Relaxed crystal structures

Li3Y3PbBi2 (P-6m2), relaxed in r2SCAN:
{"group": "P-6m2", "cell": {"a": 4.625, "c": 11.707}, "sites": [["Li", "1a", 0, 0, 0], ["Li", "2h", "1/3", "2/3", 0.352], ["Y", "1f", "2/3", "1/3", 0.5], ["Y", "2i", "2/3", "1/3", 0.1599], ["Pb", "1c", "1/3", "2/3", 0], ["Bi", "2g", 0, 0, 0.3207]]}

LiYSi (P-6m2), relaxed in r2SCAN:
{"group": "P-6m2", "cell": {"a": 4.359, "c": 10.802}, "sites": [["Li", "1a", 0, 0, 0], ["Li", "2h", "1/3", "2/3", 0.3121], ["Y", "1f", "2/3", "1/3", 0.5], ["Y", "2i", "2/3", "1/3", 0.1642], ["Si", "1c", "1/3", "2/3", 0], ["Si", "2g", 0, 0, 0.3279]]}

Li7B2 (P-6m2), relaxed in r2SCAN:
{"group": "P-6m2", "cell": {"a": 3.039, "c": 18.606}, "sites": [["B", "1a", 0, 0, 0], ["B", "1c", "1/3", "2/3", 0], ["Li", "2i", "2/3", "1/3", 0.0776], ["Li", "2g", 0, 0, 0.229], ["Li", "2h", "1/3", "2/3", 0.3639], ["Li", "1f", "2/3", "1/3", 0.5]]}

LiBeSi (P-6m2), relaxed in r2SCAN:
{"group": "P-6m2", "cell": {"a": 3.915, "c": 8.661}, "sites": [["Be", "1a", 0, 0, 0], ["Be", "2h", "1/3", "2/3", 0.2874], ["Li", "1f", "2/3", "1/3", 0.5], ["Li", "2i", "2/3", "1/3", 0.1684], ["Si", "1c", "1/3", "2/3", 0], ["Si", "2g", 0, 0, 0.3584]]}

Li3Be3SiAs2 (P-6m2), relaxed in r2SCAN:
{"group": "P-6m2", "cell": {"a": 3.836, "c": 10.004}, "sites": [["Be", "1a", 0, 0, 0], ["Be", "2h", "1/3", "2/3", 0.2789], ["Li", "1f", "2/3", "1/3", 0.5], ["Li", "2i", "2/3", "1/3", 0.1441], ["Si", "1c", "1/3", "2/3", 0], ["As", "2g", 0, 0, 0.3184]]}

Li2ScBe3Si3 (P-6m2), relaxed in r2SCAN:
{"group": "P-6m2", "cell": {"a": 3.891, "c": 9.187}, "sites": [["Be", "1a", 0, 0, 0], ["Be", "2h", "1/3", "2/3", 0.3026], ["Sc", "1f", "2/3", "1/3", 0.5], ["Li", "2i", "2/3", "1/3", 0.1502], ["Si", "1c", "1/3", "2/3", 0], ["Si", "2g", 0, 0, 0.325]]}

Li6BeSi2 (P-6m2), relaxed in r2SCAN:
{"group": "P-6m2", "cell": {"a": 4.18, "c": 7.969}, "sites": [["Be", "1a", 0, 0, 0], ["Si", "1c", "1/3", "2/3", 0], ["Li", "2i", "2/3", "1/3", 0.1641], ["Li", "2h", "1/3", "2/3", 0.3496], ["Li", "2g", 0, 0, 0.352], ["Si", "1f", "2/3", "1/3", 0.5]]}

Li6BeSi2 (P3m1), relaxed in r2SCAN:
{"group": "P3m1", "cell": {"a": 4.175, "c": 7.989}, "sites": [["Be", "1a", 0, 0, 0], ["Si", "1b", "1/3", "2/3", 0.0167], ["Li", "1c", "2/3", "1/3", 0.1712], ["Li", "1c", "2/3", "1/3", 0.8442], ["Li", "1b", "1/3", "2/3", 0.3739], ["Li", "1b", "1/3", "2/3", 0.6774], ["Li", "1a", 0, 0, 0.3346], ["Li", "1a", 0, 0, 0.6338], ["Si", "1c", "2/3", "1/3", 0.5073]]}

Li6AlSi2 (P-6m2), relaxed in r2SCAN:
{"group": "P-6m2", "cell": {"a": 4.351, "c": 8.202}, "sites": [["Al", "1a", 0, 0, 0], ["Si", "1c", "1/3", "2/3", 0], ["Li", "2i", "2/3", "1/3", 0.1797], ["Li", "2h", "1/3", "2/3", 0.3494], ["Li", "2g", 0, 0, 0.359], ["Si", "1f", "2/3", "1/3", 0.5]]}

Li4Be3Si2 (P-6m2), relaxed in r2SCAN:
{"group": "P-6m2", "cell": {"a": 3.944, "c": 8.265}, "sites": [["Be", "1a", 0, 0, 0], ["Si", "1c", "1/3", "2/3", 0], ["Li", "2i", "2/3", "1/3", 0.16], ["Li", "2h", "1/3", "2/3", 0.3118], ["Be", "2g", 0, 0, 0.3765], ["Si", "1f", "2/3", "1/3", 0.5]]}

Li6BeGeSi (P-6m2), relaxed in r2SCAN:
{"group": "P-6m2", "cell": {"a": 4.191, "c": 7.983}, "sites": [["Be", "1a", 0, 0, 0], ["Si", "1c", "1/3", "2/3", 0], ["Li", "2i", "2/3", "1/3", 0.1635], ["Li", "2h", "1/3", "2/3", 0.3487], ["Li", "2g", 0, 0, 0.3511], ["Ge", "1f", "2/3", "1/3", 0.5]]}

Li7Si2 (P-6m2), relaxed in r2SCAN:
{"group": "P-6m2", "cell": {"a": 4.399, "c": 7.948}, "sites": [["Li", "1a", 0, 0, 0], ["Si", "1c", "1/3", "2/3", 0], ["Li", "2i", "2/3", "1/3", 0.1609], ["Li", "2h", "1/3", "2/3", 0.3408], ["Li", "2g", 0, 0, 0.3479], ["Si", "1f", "2/3", "1/3", 0.5]]}

Li7Si2 (P-3m1), relaxed in r2SCAN:
{"group": "P-3m1", "cell": {"a": 4.384, "c": 8}, "sites": [["Li", "1a", 0, 0, 0], ["Li", "2c", 0, 0, 0.3154], ["Li", "2d", "1/3", "2/3", 0.1028], ["Li", "2d", "1/3", "2/3", 0.4237], ["Si", "2d", "1/3", "2/3", 0.7623]]}

Li6BeAlSi (P-6m2), relaxed in r2SCAN:
{"group": "P-6m2", "cell": {"a": 4.219, "c": 8.353}, "sites": [["Be", "1a", 0, 0, 0], ["Si", "1c", "1/3", "2/3", 0], ["Li", "2i", "2/3", "1/3", 0.1542], ["Li", "2h", "1/3", "2/3", 0.3303], ["Li", "2g", 0, 0, 0.3348], ["Al", "1f", "2/3", "1/3", 0.5]]}

Li7B2 (Cmmm), relaxed in r2SCAN:
{"group": "Cmmm", "cell": {"a": 3.127, "b": 23.401, "c": 4}, "sites": [["Li", "2a", 0, 0, 0], ["Li", "4j", 0, 0.4289, 0.5], ["Li", "4i", 0, 0.152, 0], ["Li", "4j", 0, 0.2947, 0.5], ["B", "4e", 0.25, 0.25, 0]]}

Li7B2 (Pmmn), relaxed in r2SCAN:
{"group": "Pmmn", "origin": 2, "cell": {"a": 4.02, "b": 3.12, "c": 23.332}, "sites": [["Li", "2a", 0.25, 0.25, 0.0237], ["Li", "2b", 0.25, 0.75, 0.1177], ["Li", "2b", 0.25, 0.75, 0.8272], ["Li", "2b", 0.25, 0.75, 0.2528], ["Li", "2b", 0.25, 0.75, 0.6784], ["Li", "2b", 0.25, 0.75, 0.3932], ["Li", "2b", 0.25, 0.75, 0.5354], ["B", "4e", 0.25, 0.0005, 0.9252]]}
